Ca4MgCdPd4 (C2/m)

Ca4MgCdPd4 was derived from Ca2MgRh2 (Immm; itself a constructed crystal) by replacing Rh by Pd, then replacing 50% of the Mg by Cd in an ordered pattern.

How was it computed?
The geometry is from r2SCAN (500 eV cutoff) under symmetry constraints. Values from the hybrid HSE06, PBEsol and the machine-learned potential PET-OMAD-S follow a separate relaxation.

Computing times, on virtual CPUs of a shared Intel Xeon server
Method | k-points | One run
r2SCAN | 8×8×6 | 4.2 min on 2 CPUs
PBEsol | 8×8×6 | 1.9 min on 2 CPUs
r2SCAN+D3(BJ) | 8×8×6 | 2.6 min on 2 CPUs
HSE06 | 8×8×6 | 4.2 min on 16 CPUs
PET-OMAD-S | n/a | under 1 s on 1 CPU
One run is the wall time to compute the 10-atom cell from scratch, at fixed geometry with those k-points, plus any analysis of its bands, orbitals and charges, which differs between methods.

HSE06 tends to make a metal's bands too wide and its moments too large, so a GGA is often nearer to measurement. The density of states is a broadened average over interpolated bands, and can be 20% or more from the value at the Fermi level itself.

Where are the atoms?
The crystal is monoclinic (C2/m). Its primitive cell in extended XYZ format, in Å:
10
Lattice="2.1998 -2.9436 -4.3619 -2.1998 2.9436 -4.3619 4.4059 5.8918 0" pbc="T T T"
Cd 4.404 2.947 -4.362
Mg 0.002 2.945 -4.362
Ca 4.402 5.871 -6.111
Ca 2.207 2.967 -1.749
Ca 4.402 5.871 -2.613
Ca 2.207 2.967 -6.974
Pd 2.253 7.263 -4.362
Pd 2.154 1.375 -4.362
Pd 2.156 4.519 -4.362
Pd 2.249 -1.372 -4.362

What does the calculation predict?
Method | Formation energy (eV/atom) | Volume per atom (Å³) | Bulk modulus (GPa) | Density of states within 0.4 eV of E_F (states/eV per atom)
r2SCAN | −0.670 | 22.62 | n/a | 0.41
HSE06 | −0.744 | 23.09 | n/a | 0.35
PBEsol | −0.634 | 22.02 | n/a | 0.43
PET-OMAD-S | −0.637 | 22.01 | 61 | n/a

It has no band gap in r2SCAN. It has none in HSE06 either.

What is known of its stability?
At 0 K, r2SCAN finds no imaginary vibration at the zone centre.